Relaxed structures: Cmcm ZrGe2(010) on Fm-3m TiN(100)

5 cells of ZrGe2(010) on 8 of TiN(100), with [201] along [001]; the film is strained by +0.6% and −0.6% in the plane and +0.1% along its normal. The learned potential PET-MAD placed the film on the substrate, for up to three pairs of terminations. DFT then relaxed up to 6 Å on each side of the interface, with the rest of the substrate held and the rest of the film rigid, and the same atoms of each slab alone.

The interface (40 Ge, 48 N, 48 Ti and 20 Zr atoms), relaxed in r2SCAN+rVV10:
156
Lattice="5.9858 5.9858 0 -5.9858 5.9858 0 0 0 40.32" pbc="T T F"
N -2.991 2.993 7.26
N 0.001 2.993 7.26
N -5.984 5.985 7.26
N -2.992 5.985 7.26
N 0.001 5.985 7.26
N 2.994 5.985 7.26
N -2.992 8.978 7.26
N 0.001 8.978 7.26
Ti -1.496 4.487 7.443
Ti 1.496 4.487 7.443
Ti -4.489 7.48 7.443
Ti -1.496 7.48 7.443
Ti 1.496 7.48 7.443
Ti 4.489 7.48 7.443
Ti -1.496 10.473 7.443
Ti 1.496 10.473 7.443
Ti -0.002 2.991 9.444
Ti 2.991 2.991 9.444
N -1.497 4.488 9.424
N 1.496 4.488 9.424
Ti -2.995 5.984 9.444
Ti -0.002 5.984 9.444
Ti 2.991 5.984 9.444
Ti 5.984 5.984 9.444
N -4.49 7.481 9.424
N -1.497 7.481 9.424
N 1.496 7.481 9.424
N 4.489 7.481 9.424
Ti -0.002 8.977 9.444
Ti 2.991 8.977 9.444
N -1.497 10.473 9.424
N 1.496 10.473 9.424
Ti 1.494 1.496 11.524
Ti -1.499 4.489 11.524
Ti 1.494 4.489 11.524
Ti 4.487 4.489 11.524
Ti -1.499 7.482 11.524
Ti 1.494 7.482 11.524
Ti 4.487 7.482 11.524
Ti 1.494 10.475 11.524
N -0.001 2.992 11.553
N 2.992 2.992 11.553
N -2.993 5.984 11.553
N -0.001 5.984 11.553
N 2.992 5.984 11.553
N 5.985 5.984 11.553
N -0.001 8.977 11.553
N 2.992 8.977 11.553
N 1.495 1.496 13.632
N -4.486 4.498 13.637
N 1.489 4.48 13.638
N 4.487 4.489 13.598
N -1.489 7.478 13.636
N 1.495 7.482 13.631
N 4.477 7.486 13.637
Ti 0.009 0.032 13.654
Ti 0.009 2.987 13.682
N -1.498 4.489 13.676
Ti -3.006 5.991 13.682
Ti -0.001 5.994 13.682
Ti 2.963 5.989 13.655
Ti -3.006 8.946 13.654
Ti 0.026 8.975 13.654
Ti 2.99 8.971 13.682
N -0.008 0.014 15.728
Ti 1.494 1.497 15.75
Ti 4.488 4.488 15.651
N 2.975 5.979 15.728
N -2.989 8.964 15.729
N 0.015 8.985 15.728
N -3.004 3.013 15.825
N -0.022 2.983 15.822
Ti 1.471 4.446 15.758
Ti -4.468 4.531 15.756
N -2.974 5.994 15.821
N 0.008 5.965 15.825
Ti -1.45 7.46 15.753
Ti 1.494 7.483 15.752
Ti 4.441 7.505 15.755
Ti -1.497 4.488 15.855
N 4.488 4.489 17.675
Ti 2.919 5.856 17.744
Ti 5.849 6.057 17.736
Ti -2.859 8.906 17.738
Ti 0.07 9.109 17.743
Ti 0.002 2.944 17.898
Ti -2.996 6.033 17.892
Ti 0.044 5.997 17.899
Ti 2.945 8.969 17.901
N 1.528 4.377 17.963
N -1.497 4.49 18.043
N -4.522 4.601 17.959
N 4.38 7.442 17.957
N -4.491 7.479 17.968
N -1.39 7.523 17.956
N 1.494 7.483 17.955
Ge 4.493 4.493 19.835
Zr -4.977 5.515 20.25
Zr 1.991 3.478 20.256
Zr -1.495 4.495 20.32
Zr 3.468 6.962 20.281
Zr -0.466 8.011 20.282
Ge -0.204 2.053 20.862
Ge 0.918 5.799 20.855
Ge -2.783 6.94 20.861
Ge 2.081 9.177 20.852
Ge 2.805 5.111 22.457
Ge 0.195 9.867 22.455
Ge -2.072 2.701 22.62
Ge -0.915 6.291 22.62
Ge 1.5 1.504 22.704
Zr 0.342 3.921 23.337
Zr -3.329 5.072 23.337
Zr 5.105 6.289 23.375
Zr 1.5 7.489 23.364
Zr -2.105 8.689 23.375
Ge -0.295 2.102 25.519
Ge 2.099 3.299 25.524
Ge -1.493 4.496 25.524
Ge 4.493 4.497 25.519
Ge -5.084 5.693 25.524
Ge 0.902 5.694 25.519
Ge -2.69 6.891 25.519
Ge 3.296 6.89 25.524
Ge -0.295 8.087 25.524
Ge 2.099 9.285 25.519
Zr 1.499 1.503 27.708
Zr -2.093 2.7 27.708
Zr 2.696 5.094 27.708
Zr -0.896 6.292 27.708
Zr 0.302 9.883 27.708
Ge 0.302 3.897 28.44
Ge -3.29 5.095 28.44
Ge 5.09 6.292 28.44
Ge 1.499 7.489 28.44
Ge -2.092 8.686 28.44
Ge 2.095 3.295 30.287
Ge -1.496 4.492 30.287
Ge -5.088 5.69 30.287
Ge 3.292 6.887 30.287
Ge -0.299 8.084 30.287
Zr -0.299 2.099 30.783
Zr 4.489 4.494 30.783
Zr 0.898 5.691 30.783
Zr -2.694 6.888 30.783
Zr 2.095 9.283 30.783
Ge 1.497 1.505 33.086
Ge -2.095 2.702 33.086
Ge 0.304 3.9 33.074
Ge -3.287 5.098 33.074
Ge 2.694 5.096 33.086
Ge -0.898 6.294 33.086
Ge 5.093 6.295 33.074
Ge 1.502 7.492 33.074
Ge -2.09 8.689 33.074
Ge 0.299 9.885 33.086

The strained slab of Cmcm ZrGe2(010) alone (40 Ge and 20 Zr atoms), relaxed in r2SCAN+rVV10:
60
Lattice="5.9858 5.9858 0 -5.9858 5.9858 0 0 0 25.92" pbc="T T F"
Ge -0.287 2.103 6.604
Ge 0.91 5.695 6.604
Ge -2.681 6.892 6.604
Ge 2.107 9.287 6.604
Ge -1.484 10.484 6.604
Zr 2.107 3.301 6.657
Zr -1.484 4.498 6.657
Zr -5.076 5.695 6.657
Zr 3.304 6.892 6.657
Zr -0.287 8.089 6.657
Ge 1.505 1.506 8.742
Ge -2.087 2.703 8.742
Ge 2.702 5.098 8.742
Ge -0.889 6.295 8.742
Ge 0.308 9.886 8.742
Zr 0.308 3.9 9.561
Zr -3.284 5.098 9.561
Zr 5.097 6.295 9.561
Zr 1.505 7.492 9.561
Zr -2.086 8.689 9.561
Ge -0.29 2.105 11.718
Ge 2.104 3.301 11.723
Ge -1.488 4.499 11.723
Ge 4.498 4.5 11.718
Ge -5.079 5.696 11.723
Ge 0.907 5.697 11.718
Ge -2.685 6.894 11.718
Ge 3.301 6.893 11.723
Ge -0.29 8.09 11.723
Ge 2.104 9.288 11.718
Zr 1.504 1.506 13.907
Zr -2.088 2.703 13.907
Zr 2.701 5.097 13.907
Zr -0.891 6.295 13.907
Zr 0.306 9.886 13.907
Ge 0.307 3.9 14.639
Ge -3.285 5.098 14.639
Ge 5.095 6.295 14.639
Ge 1.504 7.492 14.639
Ge -2.088 8.689 14.639
Ge 2.1 3.298 16.485
Ge -1.491 4.495 16.485
Ge -5.083 5.693 16.485
Ge 3.297 6.89 16.485
Ge -0.294 8.087 16.485
Zr -0.295 2.103 16.982
Zr 4.494 4.497 16.982
Zr 0.903 5.694 16.982
Zr -2.689 6.891 16.982
Zr 2.1 9.286 16.982
Ge 1.502 1.508 19.285
Ge -2.09 2.705 19.285
Ge 0.309 3.904 19.273
Ge -3.282 5.101 19.273
Ge 2.699 5.099 19.285
Ge -0.893 6.297 19.285
Ge 5.098 6.298 19.273
Ge 1.507 7.495 19.273
Ge -2.085 8.692 19.273
Ge 0.304 9.888 19.285

The interface (40 Ge, 48 N, 48 Ti and 20 Zr atoms), relaxed in r2SCAN+rVV10:
156
Lattice="5.9858 5.9858 0 -5.9858 5.9858 0 0 0 40.32" pbc="T T F"
N -2.991 2.993 7.155
N 0.001 2.993 7.155
N -5.984 5.985 7.155
N -2.992 5.985 7.155
N 0.001 5.985 7.155
N 2.994 5.985 7.155
N -2.992 8.978 7.155
N 0.001 8.978 7.155
Ti -1.496 4.487 7.337
Ti 1.496 4.487 7.337
Ti -4.489 7.48 7.337
Ti -1.496 7.48 7.337
Ti 1.496 7.48 7.337
Ti 4.489 7.48 7.337
Ti -1.496 10.473 7.337
Ti 1.496 10.473 7.337
Ti -0.002 2.991 9.338
Ti 2.991 2.991 9.338
N -1.497 4.488 9.318
N 1.496 4.488 9.318
Ti -2.995 5.984 9.338
Ti -0.002 5.984 9.338
Ti 2.991 5.984 9.338
Ti 5.984 5.984 9.338
N -4.49 7.481 9.318
N -1.497 7.481 9.318
N 1.496 7.481 9.318
N 4.489 7.481 9.318
Ti -0.002 8.977 9.338
Ti 2.991 8.977 9.338
N -1.497 10.473 9.318
N 1.496 10.473 9.318
Ti 1.494 1.496 11.418
N -0.001 2.992 11.448
N 2.992 2.992 11.448
Ti -1.499 4.489 11.418
Ti 1.494 4.489 11.418
Ti 4.487 4.489 11.418
N -2.993 5.984 11.448
N -0.001 5.984 11.448
N 2.992 5.984 11.448
N 5.985 5.984 11.448
Ti -1.499 7.482 11.418
Ti 1.494 7.482 11.418
Ti 4.487 7.482 11.418
N -0.001 8.977 11.448
N 2.992 8.977 11.448
Ti 1.494 10.475 11.418
N -1.495 1.494 13.542
N -1.495 4.494 13.543
N 1.489 4.492 13.543
N 4.488 4.492 13.543
Ti -0.002 5.985 13.55
N -4.492 7.478 13.543
N -1.492 7.478 13.543
N 1.491 7.476 13.543
N 1.491 10.476 13.542
Ti -0.004 2.977 13.565
Ti 2.991 2.992 13.607
Ti -3.01 5.985 13.564
Ti 3.006 5.985 13.564
Ti 5.984 5.985 13.557
Ti 0 8.993 13.564
Ti 2.991 8.978 13.609
Ti -1.49 1.494 15.699
N -0.004 2.992 15.722
N 2.991 2.992 15.727
Ti -1.486 4.511 15.704
Ti 1.474 4.498 15.705
Ti 4.489 4.496 15.7
N -2.995 5.987 15.722
N -0.002 5.985 15.686
N 2.992 5.984 15.722
N 5.984 5.985 15.708
Ti -4.493 7.474 15.7
Ti -1.478 7.472 15.705
Ti 1.482 7.459 15.704
N 0 8.979 15.722
N 2.991 8.978 15.727
Ti 1.486 10.477 15.699
N -1.478 1.521 17.728
N -1.525 4.519 17.739
N 1.463 4.463 17.739
N 4.462 4.509 17.726
N -4.465 7.461 17.726
N -1.467 7.508 17.738
N 1.521 7.451 17.738
N 1.474 10.449 17.728
Ti 2.991 2.992 17.793
Ti 2.991 8.978 17.789
Ti -0.005 2.992 17.9
Ti -2.995 5.987 17.899
Ti 2.99 5.983 17.899
Ti 0.001 8.978 17.899
Ti 5.984 5.984 18.244
Ti -0.002 5.985 18.368
Ge 0.535 1.8 20.494
Ge 2.991 2.993 20.468
Ge -0.547 4.168 20.497
Ge -4.188 5.448 20.504
Ge 1.814 5.437 20.495
Ge -1.818 6.534 20.495
Ge 4.184 6.523 20.504
Ge 0.543 7.803 20.497
Ge 2.991 8.978 20.465
Ge -0.539 10.171 20.494
Zr 1.215 3.593 22.681
Zr -2.395 4.77 22.683
Zr 5.984 5.985 22.749
Zr 2.392 7.2 22.683
Zr -1.218 8.377 22.681
Ge -1.191 2.396 23.418
Ge 3.59 4.797 23.424
Ge -0.002 5.985 23.395
Ge -3.593 7.173 23.424
Ge 1.187 9.575 23.418
Ge 0.597 1.795 25.17
Ge 1.794 5.386 25.17
Ge -1.797 6.584 25.17
Ge 2.991 8.978 25.17
Ge -0.6 10.175 25.17
Zr 2.991 2.993 25.901
Zr -0.6 4.19 25.901
Zr -4.192 5.387 25.901
Zr 4.188 6.584 25.901
Zr 0.597 7.781 25.901
Ge -1.198 2.393 28.084
Ge 1.196 3.589 28.088
Ge -2.395 4.787 28.088
Ge 3.59 4.788 28.084
Ge -0.001 5.985 28.084
Ge 5.985 5.984 28.088
Ge -3.593 7.182 28.084
Ge 2.393 7.181 28.088
Ge -1.198 8.378 28.088
Ge 1.196 9.576 28.084
Zr 0.594 1.792 30.245
Zr 1.792 5.383 30.245
Zr -1.8 6.58 30.245
Zr 2.989 8.975 30.245
Zr -0.603 10.172 30.245
Ge 2.989 2.991 31.047
Ge -0.603 4.188 31.047
Ge -4.194 5.385 31.047
Ge 4.186 6.582 31.047
Ge 0.594 7.779 31.047
Zr -1.2 2.392 33.08
Zr 3.589 4.786 33.08
Zr -0.003 5.983 33.08
Zr -3.594 7.18 33.08
Zr 1.194 9.575 33.08
Ge 1.196 3.587 33.169
Ge -2.396 4.784 33.169
Ge 2.393 7.178 33.169
Ge -1.198 8.376 33.169
Ge -0.001 11.967 33.169

The strained slab of Cmcm ZrGe2(010) alone (40 Ge and 20 Zr atoms), relaxed in r2SCAN+rVV10:
60
Lattice="5.9858 5.9858 0 -5.9858 5.9858 0 0 0 25.92" pbc="T T F"
Ge 2.992 2.994 6.356
Ge -0.599 4.192 6.356
Ge -4.191 5.389 6.356
Ge 4.189 6.586 6.356
Ge 0.598 7.783 6.356
Ge 0.598 1.798 6.788
Ge -2.994 2.995 6.788
Ge 1.795 5.389 6.788
Ge -1.796 6.586 6.788
Ge -0.599 10.178 6.788
Zr 0 0.001 8.917
Zr 1.197 3.593 8.917
Zr -2.394 4.79 8.917
Zr 2.394 7.184 8.917
Zr -1.197 8.382 8.917
Ge -1.197 2.396 9.466
Ge 3.591 4.79 9.466
Ge 0 5.987 9.466
Ge -3.591 7.184 9.466
Ge 1.197 9.579 9.466
Ge 0.599 1.797 11.283
Ge -2.993 2.994 11.283
Ge 1.796 5.388 11.283
Ge -1.796 6.586 11.283
Ge -0.598 10.177 11.283
Zr 2.993 2.995 12.014
Zr -0.598 4.192 12.014
Zr -4.19 5.389 12.014
Zr 4.19 6.586 12.014
Zr 0.599 7.783 12.014
Ge 0.001 0 14.202
Ge -1.197 2.395 14.197
Ge 1.198 3.591 14.202
Ge -2.394 4.789 14.202
Ge 3.592 4.79 14.197
Ge 0.001 5.987 14.197
Ge -3.591 7.184 14.197
Ge 2.395 7.183 14.202
Ge -1.197 8.38 14.202
Ge 1.198 9.578 14.197
Zr 0.596 1.794 16.359
Zr 1.793 5.385 16.359
Zr -1.798 6.582 16.359
Zr 2.99 8.977 16.359
Zr -0.601 10.174 16.359
Ge 2.991 2.993 17.16
Ge -0.601 4.19 17.16
Ge -4.192 5.387 17.16
Ge 4.188 6.584 17.16
Ge 0.596 7.781 17.16
Zr -1.198 2.394 19.193
Zr 3.59 4.788 19.193
Zr -0.001 5.985 19.193
Zr -3.593 7.182 19.193
Zr 1.196 9.577 19.193
Ge 1.198 3.589 19.283
Ge -2.394 4.786 19.283
Ge 2.395 7.181 19.283
Ge -1.197 8.378 19.283
Ge 0.001 11.969 19.283

The interface (40 Ge, 48 N, 48 Ti and 20 Zr atoms), relaxed in r2SCAN+rVV10:
156
Lattice="5.9858 5.9858 0 -5.9858 5.9858 0 0 0 40.32" pbc="T T F"
N -2.991 2.993 7.002
N 0.001 2.993 7.002
N -5.984 5.985 7.002
N -2.992 5.985 7.002
N 0.001 5.985 7.002
N 2.994 5.985 7.002
N -2.992 8.978 7.002
N 0.001 8.978 7.002
Ti -1.496 4.487 7.184
Ti 1.496 4.487 7.184
Ti -4.489 7.48 7.184
Ti -1.496 7.48 7.184
Ti 1.496 7.48 7.184
Ti 4.489 7.48 7.184
Ti -1.496 10.473 7.184
Ti 1.496 10.473 7.184
Ti -0.002 2.991 9.185
Ti 2.991 2.991 9.185
N -1.497 4.488 9.165
N 1.496 4.488 9.165
Ti -2.995 5.984 9.185
Ti -0.002 5.984 9.185
Ti 2.991 5.984 9.185
Ti 5.984 5.984 9.185
N -4.49 7.481 9.165
N -1.497 7.481 9.165
N 1.496 7.481 9.165
N 4.489 7.481 9.165
Ti -0.002 8.977 9.185
Ti 2.991 8.977 9.185
N -1.497 10.473 9.165
N 1.496 10.473 9.165
Ti 1.494 1.496 11.266
N -0.001 2.992 11.295
N 2.992 2.992 11.295
Ti -1.499 4.489 11.266
Ti 1.494 4.489 11.266
Ti 4.487 4.489 11.266
N -2.993 5.984 11.295
N -0.001 5.984 11.295
N 2.992 5.984 11.295
N 5.985 5.984 11.295
Ti -1.499 7.482 11.266
Ti 1.494 7.482 11.266
Ti 4.487 7.482 11.266
N -0.001 8.977 11.295
N 2.992 8.977 11.295
Ti 1.494 10.475 11.266
N 1.494 1.495 13.402
Ti 0.003 2.97 13.408
Ti 2.969 2.986 13.408
N -1.499 4.488 13.37
N 1.494 4.488 13.383
N 4.487 4.488 13.37
Ti -5.966 5.99 13.408
Ti -3 6.006 13.408
Ti 0.034 6.013 13.42
Ti 2.961 6.022 13.42
N -1.499 7.482 13.383
N 1.494 7.481 13.377
N 4.487 7.481 13.383
Ti 0.026 8.941 13.42
Ti 2.955 8.949 13.421
N 1.494 10.474 13.383
Ti -1.475 1.478 15.525
Ti 1.493 1.494 15.527
N -2.988 2.99 15.545
Ti -4.477 4.512 15.525
Ti -1.499 4.488 15.507
Ti 1.48 4.465 15.525
Ti 4.487 4.488 15.508
N -0.011 5.986 15.546
N 2.989 5.977 15.546
Ti -1.523 7.497 15.524
Ti 1.493 7.48 15.477
N -0.001 8.985 15.546
N -0.014 2.992 15.562
N 2.99 3.002 15.562
N -2.984 5.984 15.562
N -0.003 11.959 15.562
N -1.5 4.487 17.53
N 4.486 4.488 17.529
N 1.493 1.495 17.634
N -4.443 4.498 17.612
N 1.445 4.477 17.611
Ti 0.048 5.955 17.641
Ti 3.018 6.036 17.643
N 4.498 7.432 17.612
N -1.511 7.529 17.611
Ti -0.032 8.924 17.643
Ti 2.938 9.005 17.64
Ti -0.111 2.964 17.674
Ti 2.963 3.099 17.677
Ti -2.888 6.011 17.677
N 1.493 7.48 17.734
Ti 0.025 11.861 17.677
Ge 1.488 1.492 19.705
Ge -2.041 2.762 20.096
Ge 2.76 5.017 20.093
Ge -0.968 6.202 20.094
Ge 0.215 9.932 20.096
Zr 1.488 7.475 20.596
Zr 0.308 3.888 20.836
Zr -3.319 5.077 20.834
Zr 5.073 6.295 20.835
Zr -2.098 8.655 20.835
Ge 0.889 5.698 22.939
Ge 3.264 6.877 22.936
Ge -0.29 8.072 22.935
Ge 2.085 9.251 22.938
Ge -0.3 2.097 22.964
Ge 2.096 3.275 22.962
Ge -1.506 4.481 22.973
Ge 4.48 4.482 22.975
Ge -5.107 5.688 22.962
Ge -2.712 6.866 22.963
Zr 1.487 1.488 25.137
Zr -2.104 2.686 25.137
Zr 2.684 5.08 25.137
Zr -0.907 6.277 25.137
Zr 0.29 9.868 25.137
Ge 0.29 3.883 25.869
Ge -3.301 5.08 25.869
Ge 5.079 6.277 25.869
Ge 1.487 7.474 25.869
Ge -2.104 8.671 25.869
Ge 2.087 3.285 27.611
Ge -1.505 4.482 27.611
Ge -5.096 5.68 27.611
Ge 3.284 6.877 27.611
Ge -0.307 8.074 27.611
Zr -0.308 2.088 28.342
Zr 4.481 4.483 28.342
Zr 0.89 5.68 28.342
Zr -2.702 6.877 28.342
Zr 2.087 9.271 28.342
Ge -2.101 2.685 30.544
Ge 0.293 3.884 30.54
Ge -3.298 5.081 30.54
Ge 2.688 5.079 30.544
Ge -0.904 6.277 30.544
Ge 5.082 6.278 30.54
Ge -4.495 7.474 30.544
Ge 1.49 7.476 30.54
Ge -2.101 8.673 30.54
Ge 0.294 9.868 30.544
Zr 2.083 3.284 32.699
Zr -1.508 4.481 32.699
Zr -5.1 5.678 32.699
Zr 3.281 6.875 32.699
Zr -0.311 8.072 32.699
Ge -0.31 2.087 33.367
Ge 4.479 4.482 33.367
Ge 0.887 5.679 33.367
Ge -2.704 6.876 33.367
Ge 2.084 9.27 33.367

The strained slab of Cmcm ZrGe2(010) alone (40 Ge and 20 Zr atoms), relaxed in r2SCAN+rVV10:
60
Lattice="5.9858 5.9858 0 -5.9858 5.9858 0 0 0 26.88" pbc="T T F"
Ge 1.475 1.476 7.001
Ge -2.119 2.673 7
Ge 2.671 5.067 7.007
Ge -0.92 6.264 7.006
Ge 0.276 9.857 7.006
Zr 0.276 3.872 7.598
Zr -3.315 5.067 7.597
Zr 5.066 6.264 7.597
Zr 1.475 7.465 7.598
Zr -2.119 8.656 7.597
Ge -0.321 2.075 9.774
Ge 2.075 3.272 9.768
Ge -1.518 4.469 9.767
Ge 4.468 4.47 9.774
Ge -5.11 5.666 9.767
Ge 0.876 5.665 9.774
Ge -2.714 6.864 9.773
Ge 3.27 6.864 9.768
Ge -0.321 8.061 9.767
Ge 2.073 9.258 9.773
Zr 1.474 1.476 11.948
Zr -2.117 2.673 11.948
Zr 2.671 5.068 11.948
Zr -0.92 6.265 11.948
Zr 0.277 9.856 11.948
Ge 0.277 3.871 12.68
Ge -3.314 5.068 12.68
Ge 5.066 6.265 12.68
Ge 1.474 7.462 12.68
Ge -2.117 8.659 12.68
Ge 2.074 3.273 14.422
Ge -1.518 4.47 14.422
Ge -5.109 5.667 14.422
Ge 3.271 6.864 14.422
Ge -0.32 8.062 14.422
Zr -0.321 2.076 15.153
Zr 4.468 4.471 15.153
Zr 0.877 5.668 15.153
Zr -2.715 6.865 15.153
Zr 2.074 9.259 15.153
Ge -2.114 2.673 17.354
Ge 0.28 3.872 17.351
Ge -3.311 5.069 17.351
Ge 2.675 5.067 17.354
Ge -0.917 6.264 17.354
Ge 5.069 6.266 17.351
Ge -4.508 7.462 17.354
Ge 1.477 7.463 17.351
Ge -2.114 8.661 17.351
Ge 0.281 9.856 17.354
Zr 2.071 3.271 19.509
Zr -1.521 4.469 19.509
Zr -5.112 5.666 19.509
Zr 3.268 6.863 19.509
Zr -0.324 8.06 19.509
Ge -0.323 2.075 20.177
Ge 4.466 4.47 20.177
Ge 0.874 5.667 20.177
Ge -2.717 6.864 20.177
Ge 2.071 9.258 20.177
